Relaxed structures from a DFT study of these cases:
- a 2-atom Ag cluster on bare AlN(10-10)
- a single Ag adatom on bare AlN(10-10)
- a 3-atom Ag cluster on bare AlN(10-10)
- a 4-atom Ag cluster on bare AlN(10-10)

They can include metastable forms and reference structures, such as a clean host or a free molecule. Learned potentials proposed many of the starting structures, and made any amorphous part.

A clean slab (48 Al and 48 N atoms), relaxed in r2SCAN+rVV10 with the first 48 atoms held:
96
Lattice="10.556 0 0 -4.6852 8.7729 0 0 0 27.4" pbc="T T F"
N 8.3 0.931 2
N 0.482 2.393 2
N 3.22 3.856 2
N 5.957 5.318 2
N -1.861 6.78 2
N 0.877 8.242 2
Al 1.306 0.851 2.201
Al 4.044 2.313 2.201
Al 6.782 3.775 2.201
Al -1.037 5.237 2.201
Al 1.701 6.699 2.201
Al 4.439 8.161 2.201
Al 6.656 0.716 2.763
N 3.024 0.928 2.84
Al -1.162 2.178 2.763
N 5.762 2.39 2.84
Al 1.576 3.64 2.763
N -2.057 3.853 2.84
Al 4.313 5.102 2.763
N 0.681 5.315 2.84
Al -3.505 6.564 2.763
N 3.419 6.777 2.84
Al -0.767 8.026 2.763
N -4.399 8.239 2.84
N 6.92 0.221 4.64
N -0.898 1.683 4.64
N 1.84 3.146 4.64
N 4.577 4.608 4.64
N -3.241 6.07 4.64
N -0.503 7.532 4.64
Al -0.009 0.019 4.681
Al 2.728 1.482 4.681
Al 5.466 2.944 4.681
Al -2.352 4.406 4.681
Al 0.386 5.868 4.681
Al 3.124 7.33 4.681
Al 5.277 0.003 5.512
N 1.644 0.218 5.535
Al 8.015 1.465 5.512
N 4.381 1.681 5.535
Al 0.197 2.927 5.512
N 7.119 3.143 5.535
Al 2.935 4.389 5.512
N -0.699 4.605 5.535
Al 5.673 5.851 5.512
N 2.039 6.067 5.535
Al -2.146 7.314 5.512
N 4.777 7.529 5.535
Al 1.368 0.734 7.346
N 8.29 0.95 7.324
Al 4.106 2.196 7.346
N 0.472 2.412 7.324
Al 6.844 3.659 7.346
N 3.21 3.874 7.324
Al -0.975 5.121 7.346
N 5.948 5.336 7.324
Al 1.763 6.583 7.346
N -1.87 6.798 7.324
Al 4.501 8.045 7.346
N 0.867 8.26 7.324
Al 6.637 0.75 8.178
N 3.011 0.952 8.218
Al -1.181 2.213 8.178
N 5.749 2.414 8.218
Al 1.557 3.675 8.178
N -2.069 3.877 8.218
Al 4.295 5.137 8.178
N 0.668 5.339 8.218
Al -3.523 6.599 8.178
N 3.406 6.801 8.218
Al -0.786 8.061 8.178
N -4.412 8.263 8.218
N 6.933 0.198 10.018
N -0.886 1.66 10.018
N 1.852 3.122 10.018
N 4.59 4.584 10.018
N -3.228 6.046 10.018
N -0.49 7.508 10.018
Al 2.747 1.447 10.095
Al 5.484 2.91 10.095
Al -2.334 4.372 10.095
Al 0.404 5.834 10.095
Al 3.142 7.296 10.095
Al -4.676 8.758 10.095
Al 5.215 0.12 10.658
Al 7.953 1.582 10.658
Al 0.135 3.044 10.658
Al 2.872 4.506 10.658
Al 5.61 5.968 10.658
Al -2.208 7.43 10.658
N 1.653 0.2 10.858
N 4.391 1.662 10.858
N 7.129 3.125 10.858
N -0.689 4.587 10.858
N 2.048 6.049 10.858
N 4.786 7.511 10.858

A slab (1 Ag, 48 Al and 48 N atoms, net moment 1 μB), relaxed in r2SCAN+rVV10 with the first 48 atoms held:
97
Lattice="10.556 0 0 -4.6852 8.7729 0 0 0 27.4" pbc="T T F"
N 8.3 0.931 2
N 0.482 2.393 2
N 3.22 3.856 2
N 5.958 5.318 2
N -1.861 6.78 2
N 0.877 8.242 2
Al 1.306 0.851 2.201
Al 4.044 2.313 2.201
Al 6.782 3.775 2.201
Al -1.037 5.237 2.201
Al 1.701 6.699 2.201
Al 4.439 8.161 2.201
Al 6.656 0.716 2.763
N 3.024 0.928 2.84
Al -1.162 2.178 2.763
N 5.762 2.39 2.84
Al 1.576 3.64 2.763
N -2.057 3.853 2.84
Al 4.313 5.102 2.763
N 0.681 5.315 2.84
Al -3.505 6.564 2.763
N 3.419 6.777 2.84
Al -0.767 8.026 2.763
N -4.399 8.239 2.84
N 6.92 0.221 4.64
N -0.898 1.683 4.64
N 1.84 3.146 4.64
N 4.577 4.608 4.64
N -3.241 6.07 4.64
N -0.503 7.532 4.64
Al -0.01 0.019 4.68
Al 2.728 1.482 4.68
Al 5.466 2.944 4.68
Al -2.352 4.406 4.68
Al 0.386 5.868 4.68
Al 3.124 7.33 4.68
Al 5.277 0.003 5.512
N 1.644 0.218 5.535
Al 8.015 1.465 5.512
N 4.381 1.681 5.535
Al 0.197 2.927 5.512
N 7.119 3.143 5.535
Al 2.935 4.389 5.512
N -0.699 4.605 5.535
Al 5.672 5.852 5.512
N 2.039 6.067 5.535
Al -2.146 7.314 5.512
N 4.776 7.529 5.535
Al 1.365 0.74 7.34
N 8.297 0.955 7.326
Al 4.102 2.199 7.346
N 0.472 2.411 7.317
Al 6.842 3.655 7.346
N 3.201 3.871 7.327
Al -0.974 5.119 7.345
N 5.942 5.333 7.324
Al 1.767 6.582 7.346
N -1.87 6.798 7.322
Al 4.501 8.049 7.346
N 0.873 8.263 7.324
Al 6.646 0.753 8.18
N 3.007 0.944 8.222
Al -1.17 2.225 8.195
N 5.744 2.412 8.221
Al 1.541 3.672 8.195
N -2.073 3.88 8.212
Al 4.288 5.132 8.18
N 0.667 5.344 8.212
Al 7.033 6.59 8.171
N 3.411 6.803 8.221
Al -0.779 8.056 8.171
N -4.403 8.261 8.222
N 6.941 0.2 10.024
N -0.876 1.673 10.013
N 1.836 3.121 10.013
N 4.583 4.579 10.024
N 7.321 6.04 10.01
N -0.482 7.51 10.01
Al 2.756 1.469 10.069
Al 5.485 2.907 10.1
Al -2.324 4.36 10.087
Al 0.408 5.819 10.087
Al 3.143 7.294 10.1
Al 5.856 8.763 10.069
Al 5.224 0.117 10.655
Al 7.97 1.584 10.666
Al 2.861 4.493 10.666
Al 5.607 5.959 10.655
Al -2.179 7.375 10.654
N -0.698 4.603 10.849
N 1.67 0.17 10.871
N 4.386 1.655 10.865
Al 0.145 3.024 10.864
N 7.129 3.122 10.856
N 2.05 6.047 10.856
N 4.796 7.511 10.865
Ag 1.038 1.347 12.656

A clean slab (48 Al and 48 N atoms), relaxed in PBEsol with the first 48 atoms held:
96
Lattice="10.556 0 0 -4.6852 8.7729 0 0 0 27.4" pbc="T T F"
N 8.3 0.931 2
N 0.482 2.393 2
N 3.22 3.856 2
N 5.957 5.318 2
N -1.861 6.78 2
N 0.877 8.242 2
Al 1.306 0.851 2.201
Al 4.044 2.313 2.201
Al 6.782 3.775 2.201
Al -1.037 5.237 2.201
Al 1.701 6.699 2.201
Al 4.439 8.161 2.201
Al 6.656 0.716 2.763
N 3.024 0.928 2.84
Al -1.162 2.178 2.763
N 5.762 2.39 2.84
Al 1.576 3.64 2.763
N -2.057 3.853 2.84
Al 4.313 5.102 2.763
N 0.681 5.315 2.84
Al -3.505 6.564 2.763
N 3.419 6.777 2.84
Al -0.767 8.026 2.763
N -4.399 8.239 2.84
N 6.92 0.221 4.64
N -0.898 1.683 4.64
N 1.84 3.146 4.64
N 4.577 4.608 4.64
N -3.241 6.07 4.64
N -0.503 7.532 4.64
Al -0.009 0.019 4.681
Al 2.728 1.482 4.681
Al 5.466 2.944 4.681
Al -2.352 4.406 4.681
Al 0.386 5.868 4.681
Al 3.124 7.33 4.681
Al 5.277 0.003 5.512
N 1.644 0.218 5.535
Al 8.015 1.465 5.512
N 4.381 1.681 5.535
Al 0.197 2.927 5.512
N 7.119 3.143 5.535
Al 2.935 4.389 5.512
N -0.699 4.605 5.535
Al 5.673 5.851 5.512
N 2.039 6.067 5.535
Al -2.146 7.314 5.512
N 4.777 7.529 5.535
N 8.29 0.95 7.328
N 0.472 2.412 7.328
N 3.21 3.875 7.328
N 5.947 5.337 7.328
N -1.871 6.799 7.328
N 0.867 8.261 7.328
Al 1.369 0.733 7.352
Al 4.106 2.195 7.352
Al 6.844 3.657 7.352
Al -0.974 5.119 7.352
Al 1.764 6.582 7.352
Al 4.502 8.044 7.352
Al 6.638 0.749 8.19
N 3.01 0.954 8.232
Al -1.18 2.212 8.19
N 5.748 2.416 8.232
Al 1.558 3.674 8.19
N -2.07 3.878 8.232
Al 4.295 5.136 8.19
N 0.667 5.34 8.232
Al -3.523 6.598 8.19
N 3.405 6.802 8.232
Al -0.785 8.06 8.19
N -4.413 8.265 8.232
N 6.934 0.196 10.031
N -0.885 1.658 10.031
N 1.853 3.12 10.031
N 4.591 4.582 10.031
N -3.227 6.045 10.031
N -0.489 7.507 10.031
Al 2.748 1.444 10.111
Al 5.486 2.906 10.111
Al -2.332 4.369 10.111
Al 0.406 5.831 10.111
Al 3.143 7.293 10.111
Al -4.675 8.755 10.111
Al 5.214 0.122 10.674
Al 7.952 1.584 10.674
Al 0.134 3.046 10.674
Al 2.871 4.508 10.674
Al 5.609 5.97 10.674
Al -2.209 7.432 10.674
N 1.65 0.206 10.894
N 4.388 1.668 10.894
N 7.126 3.13 10.894
N -0.692 4.592 10.894
N 2.045 6.054 10.894
N 4.783 7.517 10.894

A slab (1 Ag, 48 Al and 48 N atoms, net moment 1 μB), relaxed in PBEsol with the first 48 atoms held:
97
Lattice="10.556 0 0 -4.6852 8.7729 0 0 0 27.4" pbc="T T F"
N 8.3 0.931 2
N 0.482 2.393 2
N 3.22 3.856 2
N 5.958 5.318 2
N -1.861 6.78 2
N 0.877 8.242 2
Al 1.306 0.851 2.201
Al 4.044 2.313 2.201
Al 6.782 3.775 2.201
Al -1.037 5.237 2.201
Al 1.701 6.699 2.201
Al 4.439 8.161 2.201
Al 6.656 0.716 2.763
N 3.024 0.928 2.84
Al -1.162 2.178 2.763
N 5.762 2.39 2.84
Al 1.576 3.64 2.763
N -2.057 3.853 2.84
Al 4.313 5.102 2.763
N 0.681 5.315 2.84
Al -3.505 6.564 2.763
N 3.419 6.777 2.84
Al -0.767 8.026 2.763
N -4.399 8.239 2.84
N 6.92 0.221 4.64
N -0.898 1.683 4.64
N 1.84 3.146 4.64
N 4.577 4.608 4.64
N -3.241 6.07 4.64
N -0.503 7.532 4.64
Al -0.01 0.019 4.68
Al 2.728 1.482 4.68
Al 5.466 2.944 4.68
Al -2.352 4.406 4.68
Al 0.386 5.868 4.68
Al 3.124 7.33 4.68
Al 5.277 0.003 5.512
N 1.644 0.218 5.535
Al 8.015 1.465 5.512
N 4.381 1.681 5.535
Al 0.197 2.927 5.512
N 7.119 3.143 5.535
Al 2.935 4.389 5.512
N -0.699 4.605 5.535
Al 5.672 5.852 5.512
N 2.039 6.067 5.535
Al -2.146 7.314 5.512
N 4.776 7.529 5.535
Al 1.365 0.739 7.346
N 8.298 0.957 7.33
N 0.472 2.413 7.321
N 3.2 3.872 7.33
N 5.941 5.334 7.328
N -1.871 6.799 7.326
N 0.873 8.264 7.328
Al 4.102 2.197 7.353
Al 6.842 3.654 7.352
Al -0.973 5.119 7.35
Al 1.768 6.582 7.352
Al 4.502 8.048 7.353
Al 6.647 0.752 8.193
N 3.005 0.945 8.237
Al -1.169 2.224 8.206
N 5.743 2.413 8.235
Al 1.541 3.672 8.206
N -2.074 3.882 8.225
Al 4.288 5.13 8.193
N 0.666 5.346 8.225
Al 7.033 6.59 8.183
N 3.41 6.805 8.235
Al -0.778 8.055 8.183
N -4.403 8.264 8.237
N 6.943 0.199 10.037
N -0.873 1.674 10.025
N 1.833 3.12 10.025
N 4.583 4.577 10.037
N 7.321 6.037 10.023
N -0.479 7.509 10.023
Al 2.757 1.469 10.089
Al 5.487 2.905 10.115
Al -2.323 4.356 10.102
Al 0.411 5.817 10.102
Al 3.144 7.291 10.115
Al 5.856 8.761 10.089
Al 5.224 0.121 10.67
Al 7.971 1.586 10.684
Al 2.858 4.493 10.684
Al 5.604 5.962 10.67
Al -2.176 7.371 10.674
N 1.669 0.17 10.907
N 4.384 1.662 10.901
Al 0.145 3.025 10.888
N 7.127 3.127 10.892
N -0.703 4.611 10.885
N 2.047 6.052 10.892
N 4.791 7.517 10.901
Ag 1.036 1.353 12.652

A clean slab (48 Al and 48 N atoms), relaxed in rev-vdW-DF2 with the first 48 atoms held:
96
Lattice="10.556 0 0 -4.6852 8.7729 0 0 0 27.4" pbc="T T F"
N 8.3 0.931 2
N 0.482 2.393 2
N 3.22 3.856 2
N 5.957 5.318 2
N -1.861 6.78 2
N 0.877 8.242 2
Al 1.306 0.851 2.201
Al 4.044 2.313 2.201
Al 6.782 3.775 2.201
Al -1.037 5.237 2.201
Al 1.701 6.699 2.201
Al 4.439 8.161 2.201
Al 6.656 0.716 2.763
N 3.024 0.928 2.84
Al -1.162 2.178 2.763
N 5.762 2.39 2.84
Al 1.576 3.64 2.763
N -2.057 3.853 2.84
Al 4.313 5.102 2.763
N 0.681 5.315 2.84
Al -3.505 6.564 2.763
N 3.419 6.777 2.84
Al -0.767 8.026 2.763
N -4.399 8.239 2.84
N 6.92 0.221 4.64
N -0.898 1.683 4.64
N 1.84 3.146 4.64
N 4.577 4.608 4.64
N -3.241 6.07 4.64
N -0.503 7.532 4.64
Al -0.009 0.019 4.681
Al 2.728 1.482 4.681
Al 5.466 2.944 4.681
Al -2.352 4.406 4.681
Al 0.386 5.868 4.681
Al 3.124 7.33 4.681
Al 5.277 0.003 5.512
N 1.644 0.218 5.535
Al 8.015 1.465 5.512
N 4.381 1.681 5.535
Al 0.197 2.927 5.512
N 7.119 3.143 5.535
Al 2.935 4.389 5.512
N -0.699 4.605 5.535
Al 5.673 5.851 5.512
N 2.039 6.067 5.535
Al -2.146 7.314 5.512
N 4.777 7.529 5.535
N 8.29 0.95 7.334
N 0.472 2.413 7.334
N 3.209 3.875 7.334
N 5.947 5.337 7.334
N -1.871 6.799 7.334
N 0.867 8.261 7.334
Al 1.369 0.733 7.359
Al 4.107 2.195 7.359
Al 6.845 3.657 7.359
Al -0.974 5.119 7.359
Al 1.764 6.581 7.359
Al 4.502 8.043 7.359
Al 6.639 0.748 8.203
N 3.01 0.954 8.244
Al -1.18 2.21 8.203
N 5.748 2.416 8.244
Al 1.558 3.673 8.203
N -2.07 3.878 8.244
Al 4.296 5.135 8.203
N 0.668 5.34 8.244
Al -3.522 6.597 8.203
N 3.405 6.802 8.244
Al -0.784 8.059 8.203
N -4.413 8.264 8.244
N 6.934 0.195 10.05
N -0.884 1.657 10.05
N 1.854 3.119 10.05
N 4.592 4.581 10.05
N -3.227 6.043 10.05
N -0.489 7.505 10.05
Al 2.749 1.443 10.13
Al 5.487 2.905 10.13
Al -2.332 4.367 10.13
Al 0.406 5.83 10.13
Al 3.144 7.292 10.13
Al -4.674 8.754 10.13
Al 5.219 0.113 10.712
Al 7.957 1.575 10.712
Al 0.138 3.037 10.712
Al 2.876 4.499 10.712
Al 5.614 5.961 10.712
Al -2.204 7.423 10.712
N 1.653 0.201 10.911
N 4.391 1.663 10.911
N 7.128 3.125 10.911
N -0.69 4.587 10.911
N 2.048 6.05 10.911
N 4.786 7.512 10.911

A slab (1 Ag, 48 Al and 48 N atoms, net moment 1 μB), relaxed in rev-vdW-DF2 with the first 48 atoms held:
97
Lattice="10.556 0 0 -4.6852 8.7729 0 0 0 27.4" pbc="T T F"
N 8.3 0.931 2
N 0.482 2.393 2
N 3.22 3.856 2
N 5.958 5.318 2
N -1.861 6.78 2
N 0.877 8.242 2
Al 1.306 0.851 2.201
Al 4.044 2.313 2.201
Al 6.782 3.775 2.201
Al -1.037 5.237 2.201
Al 1.701 6.699 2.201
Al 4.439 8.161 2.201
Al 6.656 0.716 2.763
N 3.024 0.928 2.84
Al -1.162 2.178 2.763
N 5.762 2.39 2.84
Al 1.576 3.64 2.763
N -2.057 3.853 2.84
Al 4.313 5.102 2.763
N 0.681 5.315 2.84
Al -3.505 6.564 2.763
N 3.419 6.777 2.84
Al -0.767 8.026 2.763
N -4.399 8.239 2.84
N 6.92 0.221 4.64
N -0.898 1.683 4.64
N 1.84 3.146 4.64
N 4.577 4.608 4.64
N -3.241 6.07 4.64
N -0.503 7.532 4.64
Al -0.01 0.019 4.68
Al 2.728 1.482 4.68
Al 5.466 2.944 4.68
Al -2.352 4.406 4.68
Al 0.386 5.868 4.68
Al 3.124 7.33 4.68
Al 5.277 0.003 5.512
N 1.644 0.218 5.535
Al 8.015 1.465 5.512
N 4.381 1.681 5.535
Al 0.197 2.927 5.512
N 7.119 3.143 5.535
Al 2.935 4.389 5.512
N -0.699 4.605 5.535
Al 5.672 5.852 5.512
N 2.039 6.067 5.535
Al -2.146 7.314 5.512
N 4.776 7.529 5.535
N 8.297 0.957 7.336
N 0.472 2.413 7.327
N 3.201 3.873 7.336
N 5.942 5.335 7.334
N -1.871 6.799 7.332
N 0.872 8.264 7.334
Al 1.366 0.738 7.353
Al 4.103 2.197 7.359
Al 6.843 3.654 7.359
Al -0.973 5.118 7.357
Al 1.767 6.581 7.359
Al 4.502 8.047 7.359
Al 6.646 0.751 8.205
N 3.006 0.946 8.249
Al -1.169 2.222 8.219
N 5.744 2.414 8.247
Al 1.542 3.67 8.219
N -2.074 3.882 8.238
Al 4.289 5.13 8.205
N 0.666 5.345 8.238
Al 7.034 6.589 8.196
N 3.409 6.804 8.247
Al -0.778 8.054 8.196
N -4.404 8.263 8.249
N -0.873 1.672 10.043
N 1.835 3.119 10.043
N 7.323 6.036 10.042
N -0.48 7.507 10.042
N 6.943 0.198 10.055
Al 2.756 1.466 10.106
Al 5.487 2.904 10.134
Al -2.322 4.355 10.122
N 4.584 4.576 10.055
Al 0.411 5.815 10.122
Al 3.145 7.29 10.134
Al 5.858 8.761 10.106
Al 5.228 0.111 10.709
Al 7.974 1.578 10.72
Al 2.863 4.486 10.72
Al 5.61 5.953 10.709
Al -2.174 7.366 10.712
N 1.669 0.17 10.927
N 4.386 1.656 10.916
Al 0.149 3.016 10.917
N 7.129 3.123 10.909
N -0.698 4.603 10.905
N 2.05 6.048 10.909
N 4.795 7.512 10.916
Ag 1.037 1.353 12.741

A slab (2 Ag, 48 Al and 48 N atoms), relaxed in r2SCAN+rVV10 with the first 48 atoms held:
98
Lattice="10.556 0 0 -4.6852 8.7729 0 0 0 27.4" pbc="T T F"
N 8.3 0.931 2
N 0.482 2.393 2
N 3.22 3.856 2
N 5.958 5.318 2
N -1.861 6.78 2
N 0.877 8.242 2
Al 1.306 0.851 2.201
Al 4.044 2.313 2.201
Al 6.782 3.775 2.201
Al -1.037 5.237 2.201
Al 1.701 6.699 2.201
Al 4.439 8.161 2.201
Al 6.656 0.716 2.763
N 3.024 0.928 2.84
Al -1.162 2.178 2.763
N 5.762 2.39 2.84
Al 1.576 3.64 2.763
N -2.057 3.853 2.84
Al 4.313 5.102 2.763
N 0.681 5.315 2.84
Al -3.505 6.564 2.763
N 3.419 6.777 2.84
Al -0.767 8.026 2.763
N -4.399 8.239 2.84
N 6.92 0.221 4.64
N -0.898 1.683 4.64
N 1.84 3.146 4.64
N 4.577 4.608 4.64
N -3.241 6.07 4.64
N -0.503 7.532 4.64
Al -0.01 0.019 4.68
Al 2.728 1.482 4.68
Al 5.466 2.944 4.68
Al -2.352 4.406 4.68
Al 0.386 5.868 4.68
Al 3.124 7.33 4.68
Al 5.277 0.003 5.512
N 1.644 0.218 5.535
Al 8.015 1.465 5.512
N 4.381 1.681 5.535
Al 0.197 2.927 5.512
N 7.119 3.143 5.535
Al 2.935 4.389 5.512
N -0.699 4.605 5.535
Al 5.672 5.852 5.512
N 2.039 6.067 5.535
Al -2.146 7.314 5.512
N 4.776 7.529 5.535
Al 1.373 0.736 7.342
N 8.281 0.944 7.323
N 0.48 2.414 7.322
Al 6.841 3.661 7.34
N 3.216 3.882 7.334
Al -0.974 5.13 7.338
N 5.946 5.335 7.31
N -1.866 6.802 7.308
Al 4.493 8.041 7.342
N 0.857 8.255 7.336
Al 4.107 2.196 7.35
Al 1.762 6.582 7.359
Al 6.63 0.744 8.185
N 3.01 0.954 8.222
Al -1.176 2.2 8.161
N 5.752 2.417 8.225
Al 1.563 3.676 8.181
N -2.054 3.864 8.198
Al 4.313 5.142 8.2
N 0.659 5.335 8.244
Al -3.524 6.611 8.157
N 3.409 6.802 8.24
Al -0.803 8.051 8.208
N 6.134 8.273 8.199
N -3.217 6.05 9.912
N 6.932 0.19 10.035
N 9.664 1.658 10.005
N 1.854 3.13 10.026
Al 8.204 4.38 10.022
N 4.607 4.6 10.046
Al 2.746 1.438 10.095
Al 5.48 2.916 10.103
Al 0.403 5.853 10.114
Al 3.157 7.288 10.122
N -0.518 7.504 10.051
Al -4.669 8.753 10.058
Al 7.948 1.586 10.644
Al 5.203 0.11 10.671
Al 0.145 3.013 10.658
Al 2.887 4.507 10.669
N 1.634 0.212 10.848
N 7.141 3.139 10.85
Al 5.697 5.934 10.753
Al -2.236 7.375 10.828
N 4.392 1.663 10.861
N -0.702 4.568 10.908
N 2.048 6.045 10.884
N 4.82 7.505 10.882
Ag -1.922 5.491 12.635
Ag 6.619 7.171 12.89

A slab (2 Ag, 48 Al and 48 N atoms), relaxed in PBEsol with the first 48 atoms held:
98
Lattice="10.556 0 0 -4.6852 8.7729 0 0 0 27.4" pbc="T T F"
N 8.3 0.931 2
N 0.482 2.393 2
N 3.22 3.856 2
N 5.958 5.318 2
N -1.861 6.78 2
N 0.877 8.242 2
Al 1.306 0.851 2.201
Al 4.044 2.313 2.201
Al 6.782 3.775 2.201
Al -1.037 5.237 2.201
Al 1.701 6.699 2.201
Al 4.439 8.161 2.201
Al 6.656 0.716 2.763
N 3.024 0.928 2.84
Al -1.162 2.178 2.763
N 5.762 2.39 2.84
Al 1.576 3.64 2.763
N -2.057 3.853 2.84
Al 4.313 5.102 2.763
N 0.681 5.315 2.84
Al -3.505 6.564 2.763
N 3.419 6.777 2.84
Al -0.767 8.026 2.763
N -4.399 8.239 2.84
N 6.92 0.221 4.64
N -0.898 1.683 4.64
N 1.84 3.146 4.64
N 4.577 4.608 4.64
N -3.241 6.07 4.64
N -0.503 7.532 4.64
Al -0.01 0.019 4.68
Al 2.728 1.482 4.68
Al 5.466 2.944 4.68
Al -2.352 4.406 4.68
Al 0.386 5.868 4.68
Al 3.124 7.33 4.68
Al 5.277 0.003 5.512
N 1.644 0.218 5.535
Al 8.015 1.465 5.512
N 4.381 1.681 5.535
Al 0.197 2.927 5.512
N 7.119 3.143 5.535
Al 2.935 4.389 5.512
N -0.699 4.605 5.535
Al 5.672 5.852 5.512
N 2.039 6.067 5.535
Al -2.146 7.314 5.512
N 4.776 7.529 5.535
Al 1.373 0.736 7.348
N 8.28 0.944 7.327
N 0.48 2.416 7.326
Al 6.842 3.66 7.347
N 3.216 3.883 7.338
Al -0.973 5.129 7.344
N 5.946 5.336 7.314
N -1.866 6.803 7.311
Al 4.492 8.04 7.348
N 0.856 8.255 7.34
Al 4.108 2.195 7.356
Al 1.763 6.58 7.366
Al 6.63 0.742 8.197
N 3.009 0.956 8.236
Al -1.174 2.197 8.172
N 5.752 2.419 8.239
Al 1.564 3.676 8.193
N -2.053 3.864 8.212
Al 4.315 5.141 8.214
Al -3.525 6.612 8.165
Al -0.803 8.049 8.222
N 6.132 8.275 8.212
N 0.656 5.337 8.26
N 3.408 6.803 8.255
N -3.215 6.052 9.919
N 6.932 0.187 10.048
N 9.664 1.655 10.017
N 1.855 3.13 10.037
Al 8.205 4.378 10.039
Al 2.749 1.437 10.11
Al 5.481 2.915 10.118
N 4.61 4.601 10.06
Al 0.404 5.851 10.134
Al 3.159 7.284 10.14
N -0.523 7.502 10.068
Al -4.667 8.748 10.076
Al 5.201 0.112 10.686
Al 7.945 1.588 10.658
Al 0.146 3.008 10.676
Al 2.888 4.511 10.685
Al 5.704 5.933 10.778
N 1.631 0.223 10.882
N 4.389 1.67 10.896
N 7.137 3.146 10.885
N -0.703 4.568 10.947
N 2.045 6.05 10.921
Al -2.242 7.377 10.851
N 4.817 7.508 10.919
Ag -1.93 5.474 12.615
Ag 6.622 7.136 12.9

A slab (2 Ag, 48 Al and 48 N atoms), relaxed in rev-vdW-DF2 with the first 48 atoms held:
98
Lattice="10.556 0 0 -4.6852 8.7729 0 0 0 27.4" pbc="T T F"
N 8.3 0.931 2
N 0.482 2.393 2
N 3.22 3.856 2
N 5.958 5.318 2
N -1.861 6.78 2
N 0.877 8.242 2
Al 1.306 0.851 2.201
Al 4.044 2.313 2.201
Al 6.782 3.775 2.201
Al -1.037 5.237 2.201
Al 1.701 6.699 2.201
Al 4.439 8.161 2.201
Al 6.656 0.716 2.763
N 3.024 0.928 2.84
Al -1.162 2.178 2.763
N 5.762 2.39 2.84
Al 1.576 3.64 2.763
N -2.057 3.853 2.84
Al 4.313 5.102 2.763
N 0.681 5.315 2.84
Al -3.505 6.564 2.763
N 3.419 6.777 2.84
Al -0.767 8.026 2.763
N -4.399 8.239 2.84
N 6.92 0.221 4.64
N -0.898 1.683 4.64
N 1.84 3.146 4.64
N 4.577 4.608 4.64
N -3.241 6.07 4.64
N -0.503 7.532 4.64
Al -0.01 0.019 4.68
Al 2.728 1.482 4.68
Al 5.466 2.944 4.68
Al -2.352 4.406 4.68
Al 0.386 5.868 4.68
Al 3.124 7.33 4.68
Al 5.277 0.003 5.512
N 1.644 0.218 5.535
Al 8.015 1.465 5.512
N 4.381 1.681 5.535
Al 0.197 2.927 5.512
N 7.119 3.143 5.535
Al 2.935 4.389 5.512
N -0.699 4.605 5.535
Al 5.672 5.852 5.512
N 2.039 6.067 5.535
Al -2.146 7.314 5.512
N 4.776 7.529 5.535
N 8.281 0.945 7.332
N 0.479 2.415 7.332
N 3.216 3.883 7.343
N 5.947 5.336 7.322
N -1.867 6.803 7.32
N 0.856 8.256 7.345
Al 1.374 0.734 7.354
Al 4.109 2.195 7.362
Al 6.843 3.659 7.354
Al -0.973 5.128 7.351
Al 1.763 6.58 7.371
Al 4.494 8.039 7.355
Al 6.631 0.742 8.209
N 3.011 0.955 8.246
Al 9.381 2.198 8.185
Al 1.564 3.674 8.204
N -2.054 3.866 8.226
Al 4.314 5.14 8.225
Al -3.522 6.607 8.185
Al -0.802 8.048 8.233
N 6.134 8.272 8.224
N 5.751 2.419 8.251
N 0.658 5.337 8.269
N 3.407 6.802 8.264
N 9.665 1.654 10.034
N -3.216 6.051 9.954
N 6.931 0.186 10.064
Al 2.749 1.436 10.126
Al 5.483 2.914 10.137
N 1.858 3.129 10.052
Al 8.207 4.376 10.062
N 4.61 4.599 10.078
Al 0.405 5.848 10.147
N -0.522 7.5 10.086
Al -4.667 8.748 10.093
Al 3.156 7.285 10.155
Al 5.205 0.104 10.725
Al 7.951 1.577 10.698
Al 0.155 2.996 10.711
Al 2.892 4.502 10.723
Al 5.697 5.933 10.809
N 1.632 0.22 10.897
N 4.391 1.666 10.913
N 7.142 3.138 10.901
N 2.047 6.046 10.937
Al -2.239 7.376 10.883
N 4.814 7.508 10.928
N -0.696 4.562 10.957
Ag -1.849 5.484 12.708
Ag 6.623 7.088 13.004
